Relaxed structures from a DFT study of these cases:
- tetrakis(dimethylamido)hafnium adsorbed on a full inhibitor layer of aniline (bound by aniline + OH* → C6H6N* + H2O; 3.8 per nm²) on a disordered RuO2 layer on Ru(0001), with 3.8 OH per nm² (a model of ruthenium's native oxide)
- the reaction Hf(NMe2)4 → C8H23HfN4* + H* (by C-H scission; Hf(NMe2)4 = tetrakis(dimethylamido)hafnium) at a full inhibitor layer of aniline (bound by aniline + OH* → C6H6N* + H2O; 3.8 per nm²) on a disordered RuO2 layer on Ru(0001), with 3.8 OH per nm² (a model of ruthenium's native oxide)
- the reaction [C6H5N]H* + Hf(NMe2)4 → [C6H5N]Hf(NMe2)3* + HNMe2 (Hf(NMe2)4 = tetrakis(dimethylamido)hafnium) at a full inhibitor layer of aniline (bound by aniline + OH* → C6H6N* + H2O; 3.8 per nm²) on a disordered RuO2 layer on Ru(0001), with 3.8 OH per nm² (a model of ruthenium's native oxide)
- tetrakis(dimethylamido)hafnium adsorbed on a full inhibitor layer of aniline (bound by aniline + OH* → C6H6N* + H2O; 3.8 per nm²), less one molecule per cell, on a disordered RuO2 layer on Ru(0001), with 3.8 OH per nm² (a model of ruthenium's native oxide)
- the reaction [C6H5N]H* + Hf(NMe2)4 → [C6H5N]Hf(NMe2)3* + HNMe2 (Hf(NMe2)4 = tetrakis(dimethylamido)hafnium) at a full inhibitor layer of aniline (bound by aniline + OH* → C6H6N* + H2O; 3.8 per nm²), less one molecule per cell, on a disordered RuO2 layer on Ru(0001), with 3.8 OH per nm² (a model of ruthenium's native oxide)
- the reaction O-H* + Hf(NMe2)4 → O-Hf(NMe2)3* + HNMe2 (Hf(NMe2)4 = tetrakis(dimethylamido)hafnium) at a full inhibitor layer of aniline (bound by aniline + OH* → C6H6N* + H2O; 3.8 per nm²), less one molecule per cell, on a disordered RuO2 layer on Ru(0001), with 3.8 OH per nm² (a model of ruthenium's native oxide)
- the reaction Hf(NMe2)4 → C8H23HfN4* + H* (by C-H scission; Hf(NMe2)4 = tetrakis(dimethylamido)hafnium) at a full inhibitor layer of aniline (bound by aniline + OH* → C6H6N* + H2O; 3.8 per nm²), less one molecule per cell, on a disordered RuO2 layer on Ru(0001), with 3.8 OH per nm² (a model of ruthenium's native oxide)

They can include metastable forms and reference structures, such as a clean host or a free molecule. Learned potentials proposed many of the starting structures, and made any amorphous part.

A slab (C38H55HfN9O30Ru91, net moment 1.4 μB), relaxed in r2SCAN+rVV10 with the first 25 atoms held:
224
Lattice="13.485 0 0 -6.7425 11.6784 0 0 0 30" pbc="T T F"
Ru 1.348 0.779 6
Ru 4.045 0.779 6
Ru 6.742 0.779 6
Ru 9.439 0.779 6
Ru 12.136 0.779 6
Ru 0 3.114 6
Ru 2.697 3.114 6
Ru 5.394 3.114 6
Ru 8.091 3.114 6
Ru 10.788 3.114 6
Ru -1.349 5.45 6
Ru 1.348 5.45 6
Ru 4.045 5.45 6
Ru 6.742 5.45 6
Ru 9.439 5.45 6
Ru -2.697 7.786 6
Ru 0 7.786 6
Ru 2.697 7.786 6
Ru 5.394 7.786 6
Ru 8.091 7.786 6
Ru -4.046 10.121 6
Ru -1.349 10.121 6
Ru 1.348 10.121 6
Ru 4.045 10.121 6
Ru 6.742 10.121 6
Ru -1.343 3.908 8.04
Ru 1.341 3.892 8.027
Ru 4.022 3.894 8.039
Ru 6.75 3.866 8.019
Ru 9.428 3.881 8.011
Ru -2.667 6.231 8.036
Ru -0.03 6.246 8.048
Ru 2.708 6.246 8.043
Ru 5.386 6.238 8.038
Ru 8.093 6.253 8.028
Ru -1.354 8.567 8.039
Ru 1.35 8.573 8.033
Ru 6.741 8.551 8.025
Ru -5.374 10.912 8.039
Ru -2.709 10.916 8.039
Ru 0.014 1.544 8.073
Ru 8.096 1.541 8.097
Ru 10.796 1.533 8.053
Ru 2.69 1.561 8.087
Ru 5.386 1.553 8.071
Ru -4.041 8.552 8.058
Ru 4.068 8.585 8.094
Ru -0.007 10.913 8.051
Ru 2.714 10.881 8.074
Ru 5.389 10.903 8.062
Ru 6.752 5.394 10.014
Ru 9.432 5.437 10.019
Ru 1.32 5.503 10.033
Ru 6.812 10.183 10.038
Ru 5.438 3.09 10.092
Ru 10.719 3.053 10.05
Ru -0.043 3.176 10.074
Ru 4.057 5.452 10.108
Ru -2.707 7.722 10.108
Ru -0.024 7.821 10.105
Ru 2.759 7.784 10.147
Ru -3.955 10.062 10.127
Ru 1.26 10.062 10.104
Ru -1.303 10.152 10.104
Ru 1.346 0.785 10.182
Ru 4.052 0.841 10.183
Ru 6.698 0.773 10.191
Ru 9.476 0.832 10.191
Ru 12.184 0.844 10.177
Ru 8.138 3.035 10.193
Ru 2.565 3.15 10.176
Ru 5.396 7.697 10.188
Ru 8.146 7.779 10.155
Ru -1.321 5.484 10.275
Ru 4.214 10.07 10.281
O 2.572 10.742 11.39
O 9.52 2.387 11.641
O -0.86 4.13 11.766
O 9.418 5.039 11.911
O 6.735 4.961 11.953
O 1.066 5.881 12.005
O -3.089 9.675 11.95
O 12.028 1.229 12.099
O 4.056 1.268 12.135
O 2.175 3.313 12.149
O 2.917 7.849 12.145
O 1.356 0.918 12.233
O 6.696 1.017 12.167
O 3.979 5.252 12.206
O 5.531 7.464 12.168
O 8.319 7.561 12.228
Ru 6.765 8.934 12.226
O 5.044 10.006 12.207
Ru 4.123 3.222 12.317
Ru 6.663 2.885 12.371
Ru 6.487 11.42 12.352
Ru 1.525 9.202 12.514
Ru -3.883 11.456 12.513
Ru -0.441 7.25 12.603
Ru -3.15 7.832 12.715
Ru -1.046 10.185 12.685
Ru -2.304 5.296 12.798
O -5.504 10.268 12.949
Ru 8.081 5.72 13.146
Ru 0.73 4.333 13.168
Ru 5.586 5.879 13.301
Ru 2.527 6.271 13.267
O 0.574 10.466 13.519
O -1.516 8.484 13.574
Ru 9.34 2.429 13.666
O 7.961 3.75 13.701
O 5.329 3.788 13.719
O 1.107 7.706 13.731
O -0.65 5.655 13.82
O 10.774 3.718 13.907
O -3.595 6.314 13.892
O 10.144 0.768 13.985
O -0.056 2.852 13.996
N -2.495 11.085 14.029
Ru 11.757 1.912 14.077
H 4.266 7.871 14.165
H 4.714 0.277 14.281
N 5.88 11.672 14.348
H 5.054 11.075 14.389
H 2.843 3.963 14.543
O 6.965 6.535 14.475
N 4.203 6.891 14.452
H -4.556 9.422 14.466
N 2.138 4.703 14.605
H 1.39 1.259 14.989
C -3.788 9.385 15.227
C -2.71 10.271 15.17
H 6.15 1.884 15.32
C 6.699 11.419 15.46
C 1.101 0.503 15.71
O 8.852 2.221 15.728
H -1.63 4.662 15.668
H 1.16 11.422 15.706
H 9.428 1.446 15.842
H 9.105 4.487 15.846
H 5.072 4.805 15.834
H 1.243 6.946 15.799
H 4.791 2.847 15.897
C 4.323 6.813 15.859
H 2.74 10.699 15.876
N 11.678 1.998 16.016
C 1.777 4.869 15.962
H 4.722 1.096 16.06
C 5.398 1.96 16.11
H 7.75 5.566 16.245
H 3.58 8.793 16.208
H 5.446 9.827 16.173
C -1.785 10.284 16.22
H -0.907 10.914 16.159
H 8.669 7.896 16.345
C -3.954 8.551 16.324
H 11.707 1.067 16.425
H 2.183 2.82 16.402
C 6.311 10.443 16.384
C 1.823 10.957 16.438
C 4.798 5.646 16.459
C 1.371 6.104 16.468
C 8.665 5.089 16.634
C -1.688 4.328 16.694
C 4.004 7.904 16.664
C 1.899 3.777 16.819
H 1.362 10.006 16.755
C 1.796 0.316 16.896
H 9.356 5.899 16.89
C 11.721 2.953 16.981
H 2.682 0.906 17.097
C -1.963 9.453 17.316
N 6.008 2.043 17.418
C -3.052 8.586 17.378
H -1.647 6.298 17.477
N 8.836 0.153 17.56
C 7.011 10.27 17.568
Hf 8.032 2.091 17.716
C -1.701 5.245 17.724
N 8.344 4.302 17.79
C 4.949 5.577 17.833
C 1.196 6.248 17.834
C -5.363 11.059 17.838
C 4.188 7.841 18.039
H -1.235 9.478 18.12
H 3.893 10.853 18.085
H 4.184 2.716 18.218
C 1.675 3.919 18.178
H 0.932 7.222 18.231
H -3.197 7.95 18.244
C 11.697 2.543 18.337
H 5.323 4.662 18.273
H 6.684 9.51 18.27
H 4.535 1.008 18.529
C 4.99 2.008 18.45
C 2.929 11.165 18.525
H 11.7 1.481 18.562
H 7.476 6.029 18.601
C 4.657 6.678 18.632
H 3.943 8.7 18.649
C 1.358 5.168 18.696
H 1.762 3.057 18.83
H -4.805 10.929 18.757
C 8.058 5.154 18.916
H 2.451 10.249 18.914
C -1.754 4.839 19.056
H 9.005 5.53 19.334
H 9.889 0.14 19.371
H 5.406 2.273 19.421
C -1.767 3.478 19.354
H 6.91 0.285 19.542
H 7.52 4.619 19.696
H 4.787 6.625 19.706
N 8.115 2.01 19.777
H 1.216 5.296 19.762
H -1.741 5.573 19.854
C 7.409 0.861 20.327
H -1.757 3.144 20.384
H 9.393 3.526 20.457
H 8.095 0.177 20.847
C 8.827 2.681 20.837
H 6.644 1.171 21.055
H 9.537 2 21.336
H 8.141 3.046 21.619

A slab (C38H55HfN9O30Ru91, net moment 0.9 μB), relaxed in r2SCAN+rVV10 with the first 25 atoms held:
224
Lattice="13.485 0 0 -6.7425 11.6784 0 0 0 30" pbc="T T F"
Ru 1.348 0.779 6
Ru 4.045 0.779 6
Ru 6.742 0.779 6
Ru 9.439 0.779 6
Ru 12.136 0.779 6
Ru 0 3.114 6
Ru 2.697 3.114 6
Ru 5.394 3.114 6
Ru 8.091 3.114 6
Ru 10.788 3.114 6
Ru -1.349 5.45 6
Ru 1.348 5.45 6
Ru 4.045 5.45 6
Ru 6.742 5.45 6
Ru 9.439 5.45 6
Ru -2.697 7.786 6
Ru 0 7.786 6
Ru 2.697 7.786 6
Ru 5.394 7.786 6
Ru 8.091 7.786 6
Ru -4.046 10.121 6
Ru -1.349 10.121 6
Ru 1.348 10.121 6
Ru 4.045 10.121 6
Ru 6.742 10.121 6
Ru -1.345 3.906 8.039
Ru 1.341 3.893 8.025
Ru 4.02 3.895 8.041
Ru 6.753 3.87 8.015
Ru 9.431 3.878 8.017
Ru -2.667 6.231 8.036
Ru -0.03 6.247 8.048
Ru 2.708 6.247 8.044
Ru 5.385 6.239 8.038
Ru 8.092 6.254 8.027
Ru -1.353 8.566 8.037
Ru 1.35 8.572 8.032
Ru 6.74 8.551 8.025
Ru -5.374 10.911 8.038
Ru -2.71 10.916 8.038
Ru -0.008 10.914 8.047
Ru 0.011 1.544 8.074
Ru 8.097 1.538 8.1
Ru 10.795 1.533 8.063
Ru 2.689 1.56 8.085
Ru 5.387 1.55 8.068
Ru -4.04 8.554 8.058
Ru 4.068 8.584 8.096
Ru 2.714 10.882 8.065
Ru 5.389 10.906 8.064
Ru 6.753 5.397 10.013
Ru 9.432 5.438 10.018
Ru 1.32 5.502 10.033
Ru 6.811 10.179 10.038
Ru 10.712 3.048 10.071
Ru 5.449 3.089 10.081
Ru -0.043 3.177 10.072
Ru 4.058 5.453 10.108
Ru -2.707 7.725 10.108
Ru -0.023 7.823 10.107
Ru -3.954 10.064 10.126
Ru -1.305 10.149 10.098
Ru 1.265 10.069 10.093
Ru 1.343 0.786 10.181
Ru 4.051 0.843 10.182
Ru 6.694 0.773 10.191
Ru 9.472 0.841 10.21
Ru 12.181 0.846 10.188
Ru 8.144 3.034 10.196
Ru 2.559 3.147 10.169
Ru 5.396 7.699 10.191
Ru 2.761 7.784 10.152
Ru 8.145 7.78 10.154
Ru -1.32 5.493 10.272
Ru 4.212 10.072 10.281
O 2.569 10.739 11.39
O 9.503 2.366 11.648
O -0.873 4.126 11.755
O 9.418 5.048 11.909
O 6.724 4.973 11.95
O 1.067 5.87 12.006
O -3.11 9.671 11.956
O 12.01 1.218 12.115
O 4.057 1.271 12.131
O 2.179 3.313 12.141
O 1.351 0.92 12.229
O 6.689 1.029 12.167
O 3.986 5.255 12.208
O 5.528 7.468 12.176
O 8.318 7.565 12.228
O 2.918 7.843 12.154
Ru 6.765 8.937 12.227
O 5.041 10.005 12.207
Ru 4.129 3.233 12.292
Ru 6.652 2.883 12.369
Ru 6.482 11.42 12.351
Ru 1.509 9.179 12.488
Ru -3.889 11.461 12.512
Ru -0.447 7.232 12.605
Ru -3.152 7.827 12.72
Ru -1.067 10.174 12.667
Ru -2.306 5.294 12.794
O -5.507 10.275 12.955
Ru 8.076 5.721 13.148
Ru 0.73 4.313 13.159
Ru 5.585 5.888 13.303
Ru 2.528 6.26 13.269
O 0.561 10.456 13.476
O -1.516 8.476 13.573
O 5.335 3.761 13.719
O 7.969 3.779 13.652
O 1.102 7.695 13.732
Ru 9.344 2.455 13.835
O -0.648 5.636 13.82
O 10.799 3.716 13.9
O -3.594 6.307 13.896
O -0.051 2.827 13.978
N -2.504 11.094 14.024
O 10.139 0.769 14.064
Ru 11.756 1.902 14.119
H 4.251 7.869 14.199
H 4.709 0.284 14.276
N 5.869 11.656 14.349
H -4.494 9.328 14.394
H 5.044 11.055 14.353
H 2.871 3.927 14.483
O 6.982 6.531 14.478
N 4.199 6.884 14.467
N 2.158 4.657 14.578
H 1.229 1.347 15.214
H 6.049 1.897 15.231
C -3.747 9.331 15.179
C -2.727 10.287 15.163
C 6.688 11.33 15.443
H 2.32 10.214 15.522
H 1.106 11.467 15.451
O 8.81 2.435 15.681
H -1.929 4.676 15.694
C 1.004 0.481 15.827
H 5.143 4.804 15.781
H 1.098 6.8 15.79
C 1.817 4.781 15.941
C 4.312 6.771 15.874
H 5.605 9.526 15.885
H 4.588 1.226 16.025
C 5.393 1.973 16.102
N 11.757 2.015 16.061
H 4.902 2.95 16.054
H 8.756 4.829 16.073
C 1.716 10.887 16.139
H 8.782 7.759 16.245
C 6.385 10.205 16.215
H -1.045 11.084 16.25
H 9.896 0.584 16.278
C -3.897 8.481 16.265
H 3.511 8.714 16.288
C -1.862 10.374 16.259
H 2.455 2.786 16.371
C 4.826 5.606 16.436
H 12.018 1.12 16.466
C 1.306 5.971 16.456
C -1.843 4.355 16.721
C 3.951 7.822 16.716
C 2.059 3.702 16.791
H 1.075 10.29 16.791
N 9.284 0.115 16.949
H 7.522 5.824 16.871
C 1.671 0.227 17.017
C -1.714 2.987 17.016
C 8.441 5.241 17.03
H 2.479 0.878 17.33
N 6.131 1.806 17.333
H 9.212 5.937 17.381
C -3.055 8.589 17.362
C -2.035 9.537 17.351
C 7.051 9.965 17.406
Hf 8.15 2.143 17.501
H -1.919 6.327 17.485
H 4.17 10.519 17.46
C -1.85 5.279 17.745
C 4.973 5.488 17.807
C 1.122 6.09 17.823
C -5.429 10.831 17.824
C 3.355 11.072 17.931
N 8.223 4.197 18.005
H 6.784 9.095 17.997
C 4.126 7.712 18.089
C 1.831 3.818 18.152
H 5.387 4.572 18.213
H 0.763 7.029 18.228
H -3.204 7.955 18.228
H -1.365 9.628 18.2
H 4.651 0.779 18.441
H 4.473 2.54 18.41
C 11.938 2.602 18.369
C 5.212 1.727 18.454
H 2.719 10.367 18.463
H 12.116 1.556 18.599
C 4.632 6.544 18.644
H 10.506 0.093 18.659
C 1.39 5.025 18.676
H 3.851 8.536 18.735
H 2.014 2.971 18.804
H -4.903 10.651 18.753
H 0.512 11.494 19.028
C -1.744 4.891 19.078
H 7.288 5.612 19.243
C 7.994 4.773 19.307
H 5.741 1.803 19.404
C -1.57 3.543 19.379
N 8.408 1.522 19.501
H 1.239 5.132 19.743
H 8.931 5.185 19.721
H 4.755 6.457 19.717
C 7.779 0.272 19.875
H -1.749 5.633 19.869
H 7.604 4.035 20.007
H 1.763 11.215 20.256
H 9.631 2.98 20.375
H -1.435 3.225 20.407
C 9.171 2.025 20.615
H 7.034 0.414 20.676
H 9.98 1.33 20.907
H 8.542 2.163 21.511

A slab (C36H48HfN8O30Ru91, net moment 2.3 μB), relaxed in r2SCAN+rVV10 with the first 25 atoms held:
214
Lattice="13.485 0 0 -6.7425 11.6784 0 0 0 30" pbc="T T F"
Ru 1.348 0.779 6
Ru 4.045 0.779 6
Ru 6.742 0.779 6
Ru 9.439 0.779 6
Ru 12.136 0.779 6
Ru 0 3.114 6
Ru 2.697 3.114 6
Ru 5.394 3.114 6
Ru 8.091 3.114 6
Ru 10.788 3.114 6
Ru -1.349 5.45 6
Ru 1.348 5.45 6
Ru 4.045 5.45 6
Ru 6.742 5.45 6
Ru 9.439 5.45 6
Ru -2.697 7.786 6
Ru 0 7.786 6
Ru 2.697 7.786 6
Ru 5.394 7.786 6
Ru 8.091 7.786 6
Ru -4.046 10.121 6
Ru -1.349 10.121 6
Ru 1.348 10.121 6
Ru 4.045 10.121 6
Ru 6.742 10.121 6
Ru -1.346 3.907 8.037
Ru 1.34 3.895 8.027
Ru 4.021 3.894 8.042
Ru 6.754 3.868 8.017
Ru 9.429 3.877 8.01
Ru -2.667 6.232 8.031
Ru -0.031 6.244 8.043
Ru 2.709 6.242 8.043
Ru 5.388 6.237 8.04
Ru 8.091 6.254 8.027
Ru -1.354 8.569 8.045
Ru 1.351 8.574 8.035
Ru 6.742 8.551 8.024
Ru -5.377 10.915 8.038
Ru -2.707 10.911 8.041
Ru 0.011 1.545 8.07
Ru 8.095 1.54 8.1
Ru 10.795 1.529 8.055
Ru 2.686 1.562 8.084
Ru 5.388 1.552 8.062
Ru -4.041 8.551 8.057
Ru 4.073 8.586 8.09
Ru -0.007 10.909 8.066
Ru 2.709 10.875 8.076
Ru 5.389 10.904 8.06
Ru 10.716 3.05 10.049
Ru 6.755 5.392 10.018
Ru 9.436 5.437 10.011
Ru 1.322 5.508 10.032
Ru 6.815 10.182 10.036
Ru 5.453 3.088 10.08
Ru -0.048 3.179 10.07
Ru 4.065 5.456 10.112
Ru -2.707 7.722 10.11
Ru -0.02 7.81 10.103
Ru 2.755 7.783 10.124
Ru 1.249 10.046 10.129
Ru -3.967 10.066 10.119
Ru -1.307 10.156 10.133
Ru 1.341 0.798 10.183
Ru 6.685 0.772 10.19
Ru 9.474 0.833 10.193
Ru 12.184 0.841 10.175
Ru 4.044 0.86 10.176
Ru 8.137 3.033 10.202
Ru 2.554 3.151 10.17
Ru 5.406 7.699 10.19
Ru 8.153 7.779 10.16
Ru -1.322 5.47 10.264
Ru 4.221 10.072 10.284
O 2.57 10.729 11.403
O 9.531 2.374 11.629
O -0.82 4.149 11.771
O 9.447 5.053 11.897
O -2.988 9.741 11.908
O 6.733 4.939 11.954
O 1.087 5.919 12.007
O 12.059 1.236 12.098
O 4.029 1.333 12.107
O 2.179 3.358 12.147
O 2.911 7.886 12.112
O 1.363 0.946 12.239
O 6.579 0.911 12.189
O 3.993 5.294 12.217
O 5.565 7.467 12.173
O 8.355 7.577 12.229
Ru 6.797 8.943 12.226
O 5.071 10.01 12.207
Ru 4.125 3.278 12.296
Ru 6.646 2.836 12.371
Ru 6.517 11.427 12.35
Ru -3.862 11.494 12.484
Ru -0.384 7.324 12.595
Ru 1.553 9.27 12.594
Ru -3.095 7.889 12.697
Ru -0.972 10.412 12.73
Ru -2.278 5.322 12.78
O -5.457 10.278 12.935
Ru 8.102 5.712 13.129
Ru 0.747 4.375 13.168
Ru 5.612 5.882 13.31
Ru 2.545 6.319 13.269
O -1.456 8.609 13.5
O 7.975 3.742 13.615
O 0.625 10.51 13.646
Ru 9.373 2.427 13.714
O 5.341 3.761 13.733
O -0.64 5.717 13.796
O 1.135 7.747 13.773
O 10.799 3.725 13.86
O -3.555 6.352 13.861
O 10.186 0.763 13.959
O -0.041 2.89 14.003
N -2.49 11.216 14.028
Ru 11.779 1.922 14.079
H 4.311 7.913 14.096
N 12.649 0.008 14.347
H 4.647 0.442 14.289
N 4.228 6.948 14.427
H 5.08 11.088 14.375
H 2.879 4.006 14.532
O 7.011 6.498 14.482
H -4.42 9.387 14.457
N 2.167 4.739 14.605
H 1.333 1.346 15.109
C -3.647 9.409 15.218
C -2.652 10.389 15.167
C 6.723 11.405 15.456
O 8.868 2.366 15.58
H 5.741 2.676 15.603
H -1.689 4.678 15.627
C 1.08 0.528 15.774
H 1.175 6.925 15.829
C 4.279 6.933 15.84
H 5.069 4.947 15.92
N 11.688 2.017 16.001
C 1.8 4.872 15.963
H 5.549 9.7 16.037
H 3.461 8.908 16.073
H 4.562 1.474 16.171
C -1.735 10.495 16.217
H -0.933 11.226 16.169
H 8.972 7.804 16.325
C -3.729 8.552 16.307
C 6.378 10.345 16.302
H 11.672 1.087 16.411
H 2.307 2.84 16.374
C 5.256 2.273 16.494
H 8.704 5.295 16.489
C 4.748 5.802 16.503
C 1.333 6.078 16.485
H 2.476 11.516 16.477
C 3.878 8.044 16.584
C -1.746 4.352 16.655
C 1.965 3.772 16.803
H 4.621 3.063 16.924
C 1.769 0.299 16.957
C 11.708 2.977 16.956
H 2.616 0.923 17.216
Hf 8.224 2.304 17.35
C -1.835 9.645 17.307
N 6.22 1.785 17.444
H -1.764 6.323 17.424
C -2.834 8.675 17.361
C 8.415 5.437 17.534
C 7.074 10.124 17.48
C 2.67 11.298 17.534
H 7.483 6.022 17.551
H 3.738 11.027 17.623
C -1.793 5.272 17.678
C 1.127 6.186 17.85
H 2.088 10.4 17.8
C -5.349 10.954 17.821
C 4.824 5.781 17.885
H 9.195 6.039 18.019
C 3.987 8.029 17.969
H 6.782 9.299 18.12
H -1.121 9.74 18.118
C 1.718 3.878 18.161
N 8.254 4.163 18.201
H -2.921 8.031 18.228
C 11.687 2.573 18.315
H 0.806 7.138 18.259
H 4.864 0.509 18.443
N 9.076 0.751 18.375
H 5.187 4.886 18.379
H 11.713 1.513 18.542
H 3.685 8.899 18.54
C 4.458 6.899 18.626
C 5.586 1.314 18.653
C 1.325 5.099 18.694
H -4.796 10.789 18.737
H 1.845 3.011 18.801
C -1.864 4.871 19.011
H 5.026 2.119 19.16
C -1.851 3.512 19.324
H 6.326 0.919 19.354
C 7.961 4.312 19.605
H 4.528 6.887 19.707
C 9.347 0.496 19.763
H 7.092 4.965 19.778
H 1.157 5.199 19.76
H -1.906 5.611 19.802
H 10.406 0.24 19.937
H 7.737 3.342 20.068
H 8.811 4.747 20.154
H 2.01 11.331 20.151
H 9.121 1.375 20.374
H 11.61 3.188 20.358

A slab (C38H55HfN9O30Ru91, net moment 1 μB), relaxed in r2SCAN+rVV10 with the first 25 atoms held:
224
Lattice="13.485 0 0 -6.7425 11.6784 0 0 0 30" pbc="T T F"
Ru 1.348 0.779 6
Ru 4.045 0.779 6
Ru 6.742 0.779 6
Ru 9.439 0.779 6
Ru 12.136 0.779 6
Ru 0 3.114 6
Ru 2.697 3.114 6
Ru 5.394 3.114 6
Ru 8.091 3.114 6
Ru 10.788 3.114 6
Ru -1.349 5.45 6
Ru 1.348 5.45 6
Ru 4.045 5.45 6
Ru 6.742 5.45 6
Ru 9.439 5.45 6
Ru -2.697 7.786 6
Ru 0 7.786 6
Ru 2.697 7.786 6
Ru 5.394 7.786 6
Ru 8.091 7.786 6
Ru -4.046 10.121 6
Ru -1.349 10.121 6
Ru 1.348 10.121 6
Ru 4.045 10.121 6
Ru 6.742 10.121 6
Ru 5.378 1.557 8.044
Ru -1.352 3.899 8.04
Ru 1.34 3.896 8.024
Ru 4.028 3.901 8.04
Ru 6.743 3.878 8.034
Ru 9.428 3.878 8.01
Ru -2.678 6.228 8.025
Ru -0.024 6.247 8.036
Ru 2.722 6.243 8.043
Ru 8.084 6.246 8.049
Ru -1.355 8.565 8.041
Ru 1.356 8.568 8.034
Ru 6.744 8.556 8.027
Ru -5.377 10.918 8.044
Ru -2.707 10.91 8.034
Ru 0 10.896 8.048
Ru 0.008 1.541 8.077
Ru 8.102 1.548 8.078
Ru 10.797 1.533 8.059
Ru 2.676 1.564 8.08
Ru 5.405 6.231 8.065
Ru -4.044 8.552 8.059
Ru 4.081 8.587 8.092
Ru 2.713 10.872 8.074
Ru 5.392 10.912 8.066
Ru 9.443 5.435 10.03
Ru 1.334 5.52 10.022
Ru 6.818 10.198 10.049
Ru 6.683 0.754 10.111
Ru 5.441 3.074 10.097
Ru 10.703 3.053 10.054
Ru -0.048 3.182 10.071
Ru 6.777 5.371 10.092
Ru 4.089 5.465 10.126
Ru -2.701 7.726 10.1
Ru -0.024 7.807 10.1
Ru 2.772 7.79 10.116
Ru 1.255 10.042 10.127
Ru -3.957 10.07 10.121
Ru -1.298 10.151 10.108
Ru 1.331 0.815 10.203
Ru 9.461 0.828 10.178
Ru 12.178 0.847 10.204
Ru 4.031 0.869 10.152
Ru 8.099 3.029 10.187
Ru 2.573 3.165 10.152
Ru -1.311 5.451 10.189
Ru 5.426 7.709 10.206
Ru 8.156 7.784 10.159
Ru 4.23 10.076 10.287
O 2.58 10.758 11.398
O 9.463 2.371 11.612
O -0.737 4.232 11.764
O 9.486 5.083 11.93
O -2.931 9.818 11.899
O 6.497 0.757 12.031
O 1.133 6.02 11.986
O 4.008 1.372 12.073
O 2.22 3.42 12.131
O 6.873 4.86 12.109
O 2.95 7.951 12.1
O 12.005 1.228 12.151
O 4.08 5.322 12.24
O 5.635 7.468 12.187
O 8.389 7.604 12.219
Ru 6.822 8.966 12.242
O 5.072 10.01 12.224
O 1.332 0.995 12.255
Ru 4.156 3.308 12.316
Ru 6.63 2.743 12.389
Ru 6.494 11.442 12.393
Ru -3.881 11.543 12.469
Ru -0.33 7.419 12.622
Ru 1.604 9.341 12.623
Ru -2.186 5.431 12.744
Ru -3.051 7.967 12.663
Ru -0.926 10.457 12.694
O -5.45 10.312 12.972
Ru 0.82 4.464 13.13
Ru 8.227 5.78 13.257
Ru 5.658 5.888 13.342
Ru 2.592 6.391 13.26
O -1.434 8.681 13.522
Ru 9.09 2.94 13.595
O 10.883 3.742 13.646
O 0.673 10.611 13.664
O 5.4 3.708 13.77
O -0.571 5.787 13.787
O 1.203 7.817 13.803
H 7.597 0.918 13.873
O 0.082 2.972 13.934
O -3.462 6.462 13.859
N -2.437 11.335 13.98
O 7.42 1.862 14.08
Ru 11.936 2.068 14.111
H 4.37 7.966 14.061
H 4.709 0.576 14.166
O 10.08 1.478 14.17
N 12.546 0.073 14.396
N 4.265 7.006 14.4
H 4.935 11.213 14.399
H 2.938 4.091 14.567
O 8.328 4.297 14.59
N 2.209 4.809 14.605
H -4.338 9.554 14.615
O 7.067 6.692 14.652
H 1.347 1.191 15.033
C -2.517 10.56 15.159
C -3.519 9.602 15.325
H 7.112 6.159 15.459
C 6.59 11.417 15.505
H -2.584 4.765 15.609
H 0.856 6.842 15.722
C 1.032 0.442 15.752
H 5.655 2.707 15.821
C 4.134 7 15.799
C 1.656 4.857 15.904
H 3.184 8.926 15.885
H -0.675 11.343 15.938
H 4.955 5.039 16.006
N 11.889 2.293 16.059
C -1.507 10.67 16.121
H 7.781 3.25 16.156
H 5.27 9.877 16.22
H 2.263 2.849 16.337
C 0.956 5.974 16.36
C -3.505 8.77 16.434
C 6.173 10.443 16.418
H 12.249 1.463 16.519
C 4.536 5.888 16.54
H -4.299 8.038 16.536
C 3.552 8.084 16.465
C 10.83 4.414 16.628
C 1.755 3.727 16.72
C 1.742 0.204 16.915
H 5.093 1.42 16.928
C 5.414 2.462 16.86
C 11.307 3.126 16.954
H 2.668 0.74 17.088
C 7.685 3.037 17.223
H 4.591 3.085 17.218
C -1.514 9.844 17.235
H -3.521 6.219 17.321
C -2.512 8.885 17.397
C 10.307 5.233 17.61
C 0.386 5.955 17.625
C 6.893 10.215 17.583
N 6.576 2.654 17.737
C 3.397 8.059 17.843
C -5.44 10.947 17.848
H 8.55 3.184 17.87
C 4.34 5.856 17.913
C 1.158 3.709 17.971
H -0.164 6.826 17.964
H -0.706 9.921 17.956
C 11.207 2.714 18.31
H -2.5 8.225 18.258
H 2.94 8.906 18.343
H 6.545 9.459 18.279
C 0.482 4.831 18.437
H 4.594 4.957 18.467
H 11.576 1.727 18.578
H 1.183 2.801 18.565
C 3.784 6.942 18.578
H -4.867 10.762 18.749
C 10.239 4.83 18.945
H 2.949 1.618 19.081
H 4.373 0.582 19.226
H 2.002 11.334 19.161
C 10.701 3.557 19.282
H -0.006 4.813 19.404
H 8.917 1.358 19.591
H 3.626 6.908 19.65
H 9.86 5.502 19.707
C 3.721 1.277 19.778
Hf 6.422 2.27 19.915
C 8.554 0.386 19.958
H 6.109 4.995 19.951
H 0.055 10.048 20.114
N 7.14 0.444 20.307
N 4.476 2.398 20.322
H 10.676 3.22 20.314
H 2.888 3.785 20.339
H 7.687 5.658 20.347
H 3.231 0.698 20.573
C 6.891 5.003 20.722
H 9.178 0.123 20.823
C -0.106 10.871 20.823
C 3.632 3.348 21.017
N 7.383 3.661 20.986
H -1.176 10.942 21.023
H 4.235 4.156 21.434
H 6.456 5.464 21.62
H 3.093 2.867 21.843
H 9.245 4.288 21.752
H 0.399 10.597 21.76
C 8.402 3.634 22.009
H 8.784 2.62 22.14
H 8.003 3.975 22.974
